Relaxed surfaces of ZnMoO4 (C2/m)

Miller indices refer to the conventional cell with roughly a = 10.2 Å, b = 9.3 Å, c = 7.0 Å, beta = 106.8°. A slab's termination, or an adsorbate's site, needn't be the most stable one. Unless it was free, the lattice is the bulk crystal's, which may come from another functional.

A (110) slab (8 Mo, 32 O and 8 Zn atoms), relaxed in r2SCAN+U:
48
Lattice="6.9393 0 0 -1.5409 6.8581 0 0 0 26.5933" pbc="T T F"
O 3.681 6.85 7.527
O 4.043 2.831 7.644
O 2.004 4.559 7.564
O 2.379 0.547 7.672
O -0.037 2.244 7.796
O -0.852 5.126 7.847
Zn 4.066 4.897 7.922
Zn 1.975 2.506 7.997
Mo 5.316 1.621 8.2
Mo 0.752 5.728 8.226
O 5.105 1.479 9.93
O 4.199 4.979 9.907
O 1.043 5.748 9.945
O 1.642 2.663 9.964
Mo 4.55 5.077 11.608
Mo 1.491 2.334 11.668
O 2.796 1.096 11.934
O -0.801 5.698 11.915
Zn 1.214 5.906 11.949
Zn 4.846 1.458 11.961
O -0.069 1.633 11.98
O 4.472 3.441 12.282
O 1.538 3.965 12.444
O 3.335 6.228 12.353
O 4.573 1.494 14.15
O 1.235 6.09 14.24
O 1.639 2.018 14.311
O -0.76 3.826 14.613
Zn 1.265 4.001 14.632
Zn 3.356 6.411 14.644
O 3.315 4.363 14.659
O 5.371 6.619 14.679
Mo 4.62 3.125 14.925
Mo 1.561 0.382 14.985
O 4.47 2.796 16.629
O 3.528 6.569 16.649
O 1.912 0.48 16.687
O 1.006 3.98 16.663
Mo 0.796 3.838 18.394
Mo 3.819 6.589 18.368
Zn 4.136 2.953 18.596
O 0.024 0.333 18.746
Zn 2.045 0.562 18.672
O 6.148 3.215 18.798
O 2.068 2.628 18.95
O 3.732 4.912 18.922
O 4.107 0.9 19.029
O 0.889 5.467 19.067

A (001) slab (8 Mo, 32 O and 8 Zn atoms), relaxed in r2SCAN+U with the first 23 atoms held:
48
Lattice="6.9393 0 0 -0.7127 6.9026 0 0 0 28.3734" pbc="T T F"
O 3.855 0.872 11.716
O 5.755 2.979 11.716
O 6.718 0.2 12.078
Zn 3.656 2.962 12.084
O 1.616 2.991 12.31
O 3.418 4.988 12.31
Mo 0.04 3.09 13.042
Mo 3.157 6.546 13.042
O -0.22 4.647 13.774
O 1.582 6.644 13.774
O 4.131 2.533 14.006
Zn -0.459 6.674 13.999
O 0.055 1.861 14.368
O 4.381 6.657 14.368
Mo 3.985 2.665 15.757
O -0.437 6.654 16.136
O 2.385 2.159 16.206
O 4.324 4.309 16.206
Zn 0.383 1.921 16.4
Zn 4.355 6.325 16.4
O 0.414 3.937 16.593
O 2.353 6.086 16.593
O 5.175 1.591 16.664
O 2.744 3.785 7.291
Mo 2.439 4.06 8.928
O 0.774 3.552 9.279
O 2.773 5.768 9.279
O 5.619 1.191 9.505
O 1.489 0.624 9.804
Zn 3.536 0.775 9.766
Zn 5.818 3.306 9.766
O 5.759 5.357 9.804
O 3.65 2.967 9.879
Mo 6.832 0.097 10.298
Mo 0.756 5.577 17.034
O 0.293 1.638 18.534
O 4.627 6.443 18.534
Zn 5.156 1.609 18.709
O 0.629 5.693 18.766
O 3.179 1.614 19.105
O 4.948 3.574 19.105
Mo 1.583 1.734 19.837
Mo 4.665 5.15 19.837
O 1.293 3.268 20.649
O 3.108 5.281 20.649
Zn 1.07 5.295 20.668
O 1.511 0.434 21.005
O 5.95 5.355 21.005

A (11-2) slab (16 Mo, 64 O and 16 Zn atoms), relaxed in r2SCAN+U:
96
Lattice="6.9393 0 0 -0.1154 14.1152 0 0 0 29.5784" pbc="T T F"
O 4.846 8.68 7.398
O 3.236 1.921 8.607
O 0.242 1.828 8.82
O 5.092 11.178 8.789
Mo 5.22 8.706 9.037
Zn 5.209 1.749 9.116
O -0.003 9.238 9.286
O 5.097 13.957 9.333
O 5.186 7.011 9.533
Mo 1.821 1.511 9.592
O 2.892 4.972 9.781
O -0.023 4.853 9.879
Zn 1.773 9.055 9.949
Mo 5.298 12.355 10.018
O 1.891 13.913 9.97
Zn 4.905 5.147 10.072
O 3.704 9.298 10.052
O 4.804 3.053 10.523
Mo 1.438 5.493 10.624
O 1.433 7.238 10.566
O -0.052 12.143 10.734
O 1.87 2.398 11.135
Zn 1.879 12.341 11.137
O 3.986 12.048 11.31
O 1.83 10.274 11.686
Zn 3.973 9.878 11.991
O 4.603 5.249 12.052
O 6.001 9.671 12.237
O 4.451 0.854 12.296
Mo 4.65 2.591 12.284
O 1.419 5.087 12.403
O 4.018 7.97 12.721
O 6.226 2.951 12.907
Zn 1.335 3.079 12.994
Mo 0.644 9.67 12.973
O 2.006 13.009 13.008
Zn 4.082 13.08 13.174
O 3.37 3.174 13.435
Mo 4.53 6.432 13.357
O 1.175 8.079 13.415
O 6.082 13.181 13.387
O 3.762 10.903 13.782
O 1.002 1.272 13.974
O 6.122 6.447 14.062
Mo 0.678 13.667 14.058
Zn 1.189 6.157 14.176
O 0.646 10.687 14.411
O 3.311 5.907 14.617
O 1.259 4.109 14.961
O 3.808 13.445 15.167
Zn 3.381 3.86 15.403
O 5.387 3.569 15.516
Mo 3.777 10.464 15.521
O 3.569 8.744 15.605
O 0.692 13.229 15.796
O 1.2 6.843 16.143
O 3.396 1.938 16.163
Mo 0.04 3.585 16.221
O 5.312 10.951 16.191
Zn 0.373 11.052 16.404
Mo 3.926 0.347 16.606
Zn 3.235 6.937 16.585
O 2.448 11.123 16.571
O 5.283 7.066 16.671
O 0.552 2.047 16.857
O 3.151 4.93 17.176
O 5.509 0.346 17.341
Mo 6.86 7.426 17.295
O 0.119 9.163 17.282
O -0.032 4.767 17.526
Zn 0.598 0.139 17.587
O 2.625 13.858 17.892
O 0.469 12.084 18.269
O 2.7 7.619 18.444
Zn 2.576 11.79 18.442
O 4.506 11.989 18.844
O 3.137 2.779 19.012
Mo 3.132 4.523 18.955
O 6.706 6.964 19.055
O 0.866 0.718 19.526
Zn 6.605 4.87 19.507
Zn 2.797 0.961 19.63
O 2.564 10.219 19.608
Mo 6.096 11.776 19.56
O 4.593 5.163 19.699
O 1.678 5.045 19.797
O 6.324 3.006 20.045
Mo 2.749 8.506 19.987
O 6.297 10.175 20.245
O 4.573 0.779 20.293
Mo 6.289 1.311 20.542
Zn 6.301 8.267 20.463
O 4.328 8.189 20.759
O 6.302 12.954 20.789
O 1.334 8.096 20.972
O 6.663 1.337 22.181

A (111) slab (12 Mo, 48 O and 12 Zn atoms), relaxed in r2SCAN+U:
72
Lattice="6.9393 0 0 -2.2537 10.6709 0 0 0 27.6435" pbc="T T F"
O 1.407 7.029 7.283
O 4.459 6.994 7.434
O 2.321 10.399 7.531
Zn -0.527 7.012 7.79
Mo 2.882 6.728 8.257
O 6.51 1.578 8.452
Mo 4.859 0.879 8.731
O 3.386 2.027 8.743
O -0.184 5.299 8.685
O 2.886 5.059 8.826
Zn 1.435 1.677 8.953
O -0.709 8.52 9.034
O 2.742 7.736 9.686
Zn 3.406 3.655 10.211
Mo -0.011 4.483 10.221
O 4.821 0.005 10.272
O 1.312 3.184 10.289
O 1.517 0.355 10.415
O 5.403 3.675 10.446
Mo -0.815 9.243 10.622
Zn 2.577 8.893 11.318
O 4.618 8.846 11.383
O 0.345 5.646 11.466
O 3.517 5.165 11.584
O 0.52 8.554 11.6
O 3.383 2.099 11.696
Zn 1.341 1.846 12.05
O 6.251 1.67 12.217
Mo 4.63 1.281 12.722
Mo 3.82 6.081 13.025
Zn 0.493 6.997 13.027
O 2.587 7.443 13.032
O 2.346 10.161 12.971
O 5.435 6.732 13.076
O 1.782 0.287 13.228
O 1.054 3.369 13.332
O 4.344 1.938 14.311
O 3.616 5.02 14.416
O 0.558 8.534 14.611
Zn 2.652 8.98 14.616
O 4.649 9.245 14.567
Mo -0.675 9.896 14.618
O 0.799 5.817 14.673
Mo 0.768 4.026 14.922
O 6.087 3.637 15.427
Zn 4.057 3.461 15.593
O 2.016 3.208 15.948
O 2.624 7.424 16.044
O 1.881 0.141 16.06
O 2.8 10.332 16.178
O -1.473 7.132 16.26
Zn 0.567 7.084 16.325
Mo 3.96 6.734 17.021
O -0.005 1.631 17.197
O 3.881 4.951 17.229
Mo 5.41 0.823 17.423
Zn 1.993 1.651 17.433
O 4.087 2.123 17.354
O 0.577 5.302 17.372
O 0.402 8.242 17.957
O 3.854 7.458 18.609
Zn 3.963 3.63 18.691
O 2.513 0.248 18.818
O 2.012 3.279 18.9
Mo 0.54 4.427 18.913
O 5.583 0.008 18.958
O 5.827 3.729 19.191
Mo 0.263 9.25 19.387
Zn 3.671 8.966 19.854
O 0.824 5.578 20.113
O -1.315 8.984 20.21
O 1.738 8.948 20.361

A (112) slab (16 Mo, 64 O and 16 Zn atoms), relaxed in r2SCAN+U with the first 46 atoms held:
96
Lattice="6.9393 0 0 -2.9664 16.6131 0 0 0 28.6154" pbc="T T F"
Mo 0.903 5.24 11.735
Zn 3.399 9.617 11.748
O -0.697 4.595 11.942
Zn 4.24 4.299 12.022
O 2.093 3.891 12.131
O 1.3 9.453 12.078
Mo 3.185 13.039 12.214
O -0.377 15.072 12.312
O 1.242 6.562 12.811
O 2.314 1.248 12.895
O 3.2 11.379 12.93
O 0.337 12.141 12.871
O 5.177 0.486 12.954
O 4.271 6.065 13.014
O 2.924 14.168 13.513
Mo -0.637 16.201 13.611
O 4.214 3.174 13.747
O 3.42 8.736 13.694
Zn 1.274 8.328 13.803
O -0.729 8.032 13.883
Zn 2.115 3.01 14.077
Mo 4.61 7.387 14.09
O 0.075 2.945 14.295
O -2.213 15.995 14.32
Mo 0.191 11.554 14.525
Zn 2.686 15.931 14.538
O -1.41 10.909 14.732
Zn 3.527 10.613 14.813
O 1.381 10.205 14.921
O 0.587 15.766 14.869
Mo 5.438 2.74 15.004
O 1.877 4.772 15.103
O 0.53 12.875 15.601
O 5.454 1.08 15.72
O 2.59 1.841 15.661
O 4.464 6.8 15.745
O 1.601 7.561 15.686
O 3.559 12.379 15.805
O 5.178 3.868 16.303
Mo 1.617 5.901 16.401
O 3.501 9.488 16.537
O 2.708 15.049 16.485
Zn 0.561 14.641 16.593
O -1.441 14.345 16.674
Zn 1.402 9.323 16.867
Mo 3.898 13.7 16.88
O -1.001 15.986 7.26
O 2.314 6.933 8.185
O 5.324 6.917 8.442
Zn 0.358 7.082 8.739
Mo -1.266 15.617 8.883
O 4.036 14.873 9.038
Mo 3.734 6.897 9.274
O 0.118 14.5 9.425
Zn 2.141 14.786 9.516
O 0.131 8.829 9.554
O 1.879 0.51 9.808
O 5.112 0.004 10.135
O 0.868 5.763 10.068
O 0.167 11.551 10.213
O 3.725 5.486 10.319
O 3.533 8.327 10.304
Mo -0.004 9.953 10.892
O 2.005 13.402 10.911
O 4.077 2.476 11.02
Zn 2.03 1.963 11.088
O -0.008 1.961 11.168
Zn -0.141 13.337 11.165
Mo 5.352 1.236 11.347
O -2.181 13.235 11.5
O -1.586 9.866 11.646
O -0.552 9.074 16.97
O 0.042 5.705 17.115
Mo 2.416 1.091 17.268
O 0.836 0.367 17.447
Zn 5.738 0.364 17.528
Zn 4.942 5.603 17.451
O 0.724 16.465 17.595
O 2.796 5.538 17.704
Mo 4.805 8.988 17.723
O 1.268 10.613 18.311
O 1.076 13.455 18.296
O 4.634 7.39 18.403
O 2.656 2.324 18.481
O 3.933 13.178 18.547
O 5.889 1.817 18.807
Zn 2.66 4.155 19.1
O 4.67 10.112 19.062
O 4.683 4.44 19.19
Mo 1.067 12.044 19.342
O 0.765 4.068 19.578
Mo 6.068 3.324 19.733
Zn 4.443 11.858 19.877
O -0.523 12.024 20.173
O 2.487 12.007 20.431
O 5.802 2.955 21.355

A (22-1) slab (16 Mo, 64 O and 16 Zn atoms), relaxed in r2SCAN+U:
96
Lattice="6.9393 0 0 -2.3691 14.05 0 0 0 30.321" pbc="T T F"
O 1.241 6.143 7.525
O 2.702 3.83 8.236
O -0.377 3.959 8.275
Mo 1.206 4.793 8.531
Zn 4.624 4.128 8.605
O 4.386 8.776 8.587
O 4.357 6.004 9.008
O 3.334 0.708 9.643
O 0.264 0.773 9.678
Mo 4.632 7.58 9.749
Zn 5.27 1.011 9.991
O 1.245 5.48 10.244
O 4.816 2.96 10.279
O -0.62 7.594 10.267
Mo 1.822 1.048 10.538
O -0.102 11.808 10.626
Zn 1.215 7.404 10.869
O 1.828 2.756 10.989
O 3.255 7.764 11.064
O 1.085 9.37 11.539
O 5.066 9.862 11.58
O 5.425 0.219 11.769
Mo -0.265 10.589 11.783
Zn 3.102 9.643 11.907
Mo 4.608 3.64 11.956
Zn 1.299 4.444 11.964
O 1.888 0.181 12.06
O 3.43 4.983 12.063
O 6.174 4.286 12.354
O 2.711 11.513 12.397
O 1.341 6.574 12.797
Zn 3.461 6.772 13.049
O 4.119 2.416 13.089
Mo 3.038 13.107 13.065
O 5.454 6.994 13.169
O -0.203 11.377 13.427
O 3.092 8.716 13.705
O 1.336 3.642 13.799
O 4.587 13.093 13.837
Zn -0.344 13.371 13.868
Mo 0.046 7.076 13.994
O 1.743 13.618 14.273
O 0.269 8.742 14.508
O 6.175 1.863 14.729
O 1.964 1.096 14.929
O 3.688 5.995 14.936
Zn 4.131 1.538 14.978
Mo 0.841 2.49 15.007
Mo 3.017 9.535 15.314
Zn -0.274 10.487 15.343
O 0.17 6.03 15.385
O 1.894 10.928 15.392
O 4.622 10.162 15.592
O 3.589 3.283 15.813
O -0.254 12.457 16.048
Mo 3.812 4.949 16.327
O 2.521 8.382 16.522
Zn 1.833 12.704 16.453
O 3.84 12.982 16.484
O 0.766 3.309 16.616
O 4.06 0.647 16.894
O 5.343 5.031 17.152
O -0.261 9.608 17.232
Zn 0.396 5.252 17.272
Mo -1.549 12.968 17.256
O 2.517 5.451 17.524
O 1.146 0.511 17.924
O 4.623 7.739 17.967
O 0.427 7.042 18.258
O 1.969 11.844 18.261
Zn 0.756 2.381 18.414
Zn 2.559 7.581 18.358
Mo -0.75 8.384 18.365
Mo 4.123 1.436 18.538
O -1.568 11.806 18.552
O 5.731 2.162 18.741
O 2.773 2.654 18.782
O 0.602 4.261 19.257
O 2.03 9.268 19.332
Zn 2.642 4.621 19.452
O 3.96 0.217 19.695
Mo 2.035 10.977 19.783
O -0.959 9.065 20.042
O 4.478 4.431 20.054
O 2.612 6.545 20.077
Zn -1.412 11.013 20.33
Mo 6.165 4.444 20.572
O 3.594 11.251 20.643
O 0.524 11.317 20.678
O -0.5 6.02 21.313
O -0.528 3.249 21.734
Zn -0.767 7.897 21.716
Mo 2.651 7.231 21.79
O 4.234 8.065 22.046
O 1.155 8.195 22.085
O 2.616 5.881 22.796

A (22-1) slab (24 Mo, 96 O and 24 Zn atoms), relaxed in r2SCAN+U:
144
Lattice="6.9393 0 0 -2.3691 14.05 0 0 0 36.9198" pbc="T T F"
O 1.242 6.16 7.541
O 2.695 3.835 8.251
O -0.384 3.975 8.28
Mo 1.201 4.805 8.542
Zn 4.617 4.147 8.6
O 4.426 8.805 8.572
O 4.352 6.029 8.971
O 3.355 0.744 9.682
O 0.285 0.831 9.702
Mo 4.632 7.596 9.73
Zn 5.291 1.051 10.017
O 4.816 2.997 10.288
O 1.244 5.48 10.255
O -0.634 7.582 10.293
Mo 1.841 1.079 10.575
O -0.114 11.844 10.587
Zn 1.214 7.421 10.858
O 3.248 7.784 11.03
O 1.858 2.778 11.067
O 1.089 9.414 11.496
O 5.065 9.887 11.551
Mo -0.269 10.626 11.747
O 5.468 0.264 11.798
Zn 3.1 9.675 11.863
Mo 4.606 3.68 11.962
Zn 1.293 4.472 12.011
O 1.891 0.179 12.076
O 3.424 5.019 12.077
O 6.171 4.331 12.345
O 2.753 11.549 12.4
O 1.325 6.604 12.777
Zn 3.459 6.8 13.049
O 4.138 2.455 13.104
Mo 3.062 13.138 13.083
O 5.444 7.021 13.251
O -0.197 11.414 13.386
O 3.066 8.727 13.648
O 1.262 3.716 13.893
O 4.584 13.128 13.91
Zn -0.349 13.409 13.9
Mo 0.07 7.123 14.008
O 1.759 13.64 14.285
O 0.312 8.791 14.511
O 6.162 1.896 14.827
O 1.974 1.184 14.896
O 3.582 6.006 14.94
Zn 4.102 1.605 14.964
Mo 0.82 2.545 15.105
Mo 3.026 9.555 15.254
Zn -0.275 10.532 15.317
O 0.262 6.093 15.397
O 1.902 10.95 15.374
O 4.636 10.183 15.459
O 3.57 3.324 15.881
O -0.235 12.51 15.984
Mo 3.777 5.007 16.355
Zn 1.896 12.739 16.357
O 2.613 8.403 16.488
O 0.723 3.376 16.717
O 3.897 12.85 16.684
O 3.985 0.65 16.841
O 5.35 5.168 17.067
O -0.383 9.705 17.243
Zn 0.419 5.345 17.277
Mo -1.425 13.071 17.276
O 2.549 5.552 17.618
O 1.154 0.722 17.678
O 0.403 7.164 18.227
O 4.588 7.862 18.226
O 1.9 11.907 18.206
Zn 2.539 7.559 18.333
Mo 3.902 1.475 18.458
Mo -0.757 8.524 18.462
Zn 0.605 2.44 18.587
O 5.496 2.137 18.694
O 2.741 2.836 18.693
O -1.124 12.142 18.714
O 1.991 9.277 19.242
O 0.596 4.448 19.302
Zn 2.726 4.654 19.643
Mo 2.201 10.978 19.644
O 3.528 0.294 19.677
O 4.734 4.831 19.853
O -0.84 9.349 20.079
O 2.422 6.623 20.203
O 3.818 11.199 20.236
O 0.532 1.597 20.432
Mo -0.633 4.992 20.565
Zn -1.12 11.31 20.562
O 1.011 11.539 20.936
O -0.425 6.676 21.039
O 2.883 3.906 21.523
O -1.126 13.099 21.546
O 3.079 13.866 21.461
Zn 1.051 13.517 21.603
Mo 0.119 0.444 21.666
Mo 2.325 7.454 21.815
O -0.438 3.993 21.979
Zn -0.957 8.394 21.956
O 1.17 8.815 22.023
O 3.922 8.103 22.093
O 2.833 1.208 22.409
O -0.984 10.409 22.635
Mo 3.075 2.876 22.911
O 1.883 6.283 23.027
Zn 1.124 10.64 23.02
O 3.131 10.921 23.01
O 0.079 1.272 23.272
O 0.973 12.635 23.534
O 4.64 2.978 23.668
O -0.993 7.544 23.816
Mo 4.653 10.911 23.837
Zn -0.314 3.199 23.871
O 1.82 3.395 24.143
O -1.977 12.501 24.52
O 3.913 5.668 24.575
O -0.279 4.98 24.842
O 1.254 9.82 24.843
Zn 1.852 5.527 24.909
Mo 5.479 6.319 24.958
Zn 0.045 0.324 25.056
O 4.616 9.735 25.122
Mo 1.044 13.424 25.173
O 5.019 0.112 25.369
O 2.056 0.585 25.424
O -0.103 2.215 25.89
O 1.287 7.221 25.853
Zn 1.931 2.578 26.062
Mo 1.304 8.92 26.344
O 0.89 12.205 26.332
O 3.779 2.417 26.627
O 5.268 7.002 26.632
O 1.901 4.519 26.665
Zn 4.793 8.948 26.903
Mo 5.452 2.403 27.19
O 2.859 9.168 27.218
O -0.21 9.255 27.237
O 5.732 3.97 27.949
O 5.658 1.194 28.347
Zn 5.467 5.852 28.32
Mo 1.944 5.194 28.378
O 3.529 6.024 28.64
O 0.45 6.164 28.669
O 1.903 3.839 29.378
